Relaxed structures: W2Fe3Si

Films of W2Fe3Si with (10-10) faces were cut to different thicknesses. Each has the bulk's composition, and bare surfaces. Indices refer to the conventional cell of the ordered crystal (P63/mmc). The in-plane lattice was held at the bulk's, and all atoms relaxed.

W2Fe3Si (P63/mmc), spin-polarized, relaxed in r2SCAN (doubtful):
{"group": "P6_3/mmc", "cell": {"a": 4.73, "c": 7.83}, "sites": [["Fe", "6h", 0.1697, 0.3394, 0.75], ["Si", "2a", 0, 0, 0], ["W", "4f", "1/3", "2/3", 0.064]]}

The (10-10) surface of W2Fe3Si (P63/mmc), 4.1 Å film, spin-polarized, relaxed in PBEsol:
12
Lattice="4.6979 0 0 0 7.5547 0 0 0 15.7829" pbc="T T F"
Fe 2.349 1.889 6.51
W 0 0.531 6.772
W 0 3.246 6.772
Fe 1.149 5.666 7.09
Fe 3.549 5.666 7.09
Si 2.349 0 7.891
Si 2.349 3.777 7.891
Fe 1.149 1.889 8.693
Fe 3.549 1.889 8.693
W 0 4.309 9.011
W 0 7.023 9.011
Fe 2.349 5.666 9.273

The (10-10) surface of W2Fe3Si (P63/mmc), 4.1 Å film, spin-polarized, relaxed in r2SCAN (doubtful):
12
Lattice="4.73 0 0 0 7.8298 0 0 0 15.7829" pbc="T T F"
Fe 2.365 1.957 6.467
W 0 0.59 6.79
W 0 3.325 6.79
Fe 1.169 5.872 6.968
Fe 3.561 5.872 6.968
Si 2.365 0 7.891
Si 2.365 3.915 7.891
Fe 1.169 1.957 8.815
Fe 3.561 1.957 8.815
W 0 4.505 8.993
W 0 7.24 8.993
Fe 2.365 5.872 9.316

The (10-10) surface of W2Fe3Si (P63/mmc), 8.1 Å film, spin-polarized, relaxed in PBEsol:
24
Lattice="4.6979 0 0 0 7.5547 0 0 0 19.8514" pbc="T T F"
Fe 2.349 1.889 6.43
W 0 0.565 6.778
W 0 3.212 6.778
Fe 1.099 5.666 7.169
Fe 3.599 5.666 7.169
Si 2.349 3.795 7.84
Si 2.349 7.537 7.84
Fe 1.179 1.889 8.6
Fe 3.518 1.889 8.6
W 0 4.25 9.266
Fe 2.349 5.666 9.262
W 0 7.082 9.266
W 2.349 0.472 10.586
Fe 0 1.889 10.59
W 2.349 3.305 10.586
Fe 1.169 5.666 11.252
Fe 3.528 5.666 11.252
Si 0 0.017 12.012
Si 0 3.76 12.012
Fe 1.25 1.889 12.682
Fe 3.448 1.889 12.682
W 2.349 4.343 13.073
W 2.349 6.989 13.073
Fe 0 5.666 13.421

The (10-10) surface of W2Fe3Si (P63/mmc), 8.1 Å film, spin-polarized, relaxed in r2SCAN (doubtful):
24
Lattice="4.73 0 0 0 7.8298 0 0 0 19.8514" pbc="T T F"
Fe 2.365 1.957 6.351
W 0 0.556 6.797
W 0 3.359 6.797
Fe 1.112 5.872 7.033
Fe 3.618 5.872 7.033
Si 2.365 3.926 7.834
Si 2.365 7.819 7.834
Fe 1.179 1.957 8.611
Fe 3.551 1.957 8.611
Fe 2.365 5.872 9.198
W 0 4.403 9.266
W 0 7.342 9.266
W 2.365 0.488 10.586
W 2.365 3.427 10.586
Fe 0 1.957 10.653
Fe 1.186 5.872 11.24
Fe 3.544 5.872 11.24
Si 0 0.011 12.018
Si 0 3.904 12.018
Fe 1.253 1.957 12.819
Fe 3.477 1.957 12.819
W 2.365 4.471 13.054
W 2.365 7.274 13.054
Fe 0 5.872 13.5

The (10-10) surface of W2Fe3Si (P63/mmc), 12.2 Å film, spin-polarized, relaxed in PBEsol:
36
Lattice="4.6979 0 0 0 7.5547 0 0 0 23.9199" pbc="T T F"
Fe 2.349 1.889 6.424
W 0 0.562 6.777
W 0 3.215 6.777
Fe 1.103 5.666 7.161
Fe 3.595 5.666 7.161
Si 2.349 3.791 7.85
Si 2.349 7.541 7.85
Fe 1.176 1.889 8.595
Fe 3.521 1.889 8.595
Fe 2.349 5.666 9.242
W 0 4.264 9.275
W 0 7.068 9.275
W 2.349 0.479 10.611
Fe 0 1.889 10.555
W 2.349 3.299 10.611
Fe 1.21 5.666 11.263
Fe 3.488 5.666 11.263
Si 0 0 11.96
Si 0 3.777 11.96
Fe 1.21 1.889 12.657
Fe 3.488 1.889 12.657
W 2.349 4.256 13.309
W 2.349 7.076 13.309
Fe 0 5.666 13.365
W 0 0.486 14.645
W 0 3.291 14.645
Fe 2.349 1.889 14.678
Fe 1.176 5.666 15.324
Fe 3.521 5.666 15.324
Si 2.349 0.014 16.07
Si 2.349 3.764 16.07
Fe 1.103 1.889 16.759
Fe 3.595 1.889 16.759
W 0 4.339 17.143
W 0 6.993 17.143
Fe 2.349 5.666 17.496

The (10-10) surface of W2Fe3Si (P63/mmc), 12.2 Å film, spin-polarized, relaxed in r2SCAN (doubtful):
36
Lattice="4.73 0 0 0 7.8298 0 0 0 23.9199" pbc="T T F"
Fe 2.365 1.957 6.33
W 0 0.555 6.772
W 0 3.359 6.772
Fe 1.114 5.872 7.035
Fe 3.616 5.872 7.035
Si 2.365 3.929 7.821
Si 2.365 7.816 7.821
Fe 1.187 1.957 8.58
Fe 3.543 1.957 8.58
W 0 4.414 9.243
Fe 2.365 5.872 9.199
W 0 7.331 9.243
W 2.365 0.492 10.591
Fe 0 1.957 10.58
W 2.365 3.423 10.591
Fe 1.21 5.872 11.249
Fe 3.52 5.872 11.249
Si 0 0 11.96
Si 0 3.915 11.96
Fe 1.21 1.957 12.671
Fe 3.52 1.957 12.671
W 2.365 4.407 13.328
Fe 0 5.872 13.34
W 2.365 7.338 13.328
W 0 0.499 14.677
Fe 2.365 1.957 14.72
W 0 3.416 14.677
Fe 1.187 5.872 15.34
Fe 3.543 5.872 15.34
Si 2.365 0.014 16.099
Si 2.365 3.901 16.099
Fe 1.114 1.957 16.885
Fe 3.616 1.957 16.885
W 0 4.47 17.147
W 0 7.274 17.147
Fe 2.365 5.872 17.59
